Relaxed structures from a DFT study of a free-standing (111) film of 3 cation layers cut from polar orthorhombic (Pca21) ZrO2; polar axis c, in-plane lattice relaxed, with areas as cut, bare, faces named by its polarization as cut

They can include metastable forms, forms that only their symmetry keeps from distorting, and reference structures, such as a clean host or a free molecule. Many lattices were held, and may come from another functional. Learned potentials proposed many of the starting structures, and made any amorphous part.

A film (24 O and 12 Zr atoms), relaxed in r2SCAN+rVV10 with the lattice free:
36
Lattice="6.8498 0.0143 0 3.4227 5.9347 0 0 0 22.3" pbc="T T F"
O 5.05 5.403 6.98
O 3.348 2.285 7.063
O 8.367 5.484 7.056
O 6.637 2.351 7.241
Zr 3.31 4.387 7.631
Zr 4.971 1.394 8.036
Zr 1.541 1.41 8.06
Zr 6.697 4.342 8.061
O 8.527 3.46 8.576
O 6.773 0.205 8.839
O 4.845 3.552 8.822
O 3.205 0.363 8.894
O 5.054 1.45 10.185
O 1.452 1.567 10.261
O 6.786 4.181 10.273
O 3.134 4.27 10.651
Zr 3.255 0.395 10.985
Zr 6.681 0.365 11.138
Zr 4.936 3.383 11.161
Zr 8.363 3.354 11.316
O 5.056 5.399 11.648
O 3.316 2.168 12.039
O 8.255 5.503 12.028
O 6.563 2.298 12.115
O 8.413 3.385 13.406
O 6.773 0.197 13.478
O 4.845 3.544 13.461
O 3.09 0.29 13.723
Zr 3.228 2.325 14.24
Zr 8.342 5.342 14.239
Zr 6.647 2.353 14.264
Zr 4.88 5.283 14.669
O 4.981 1.397 15.059
O 1.42 1.45 15.237
O 6.674 4.2 15.244
O 3.14 4.266 15.32
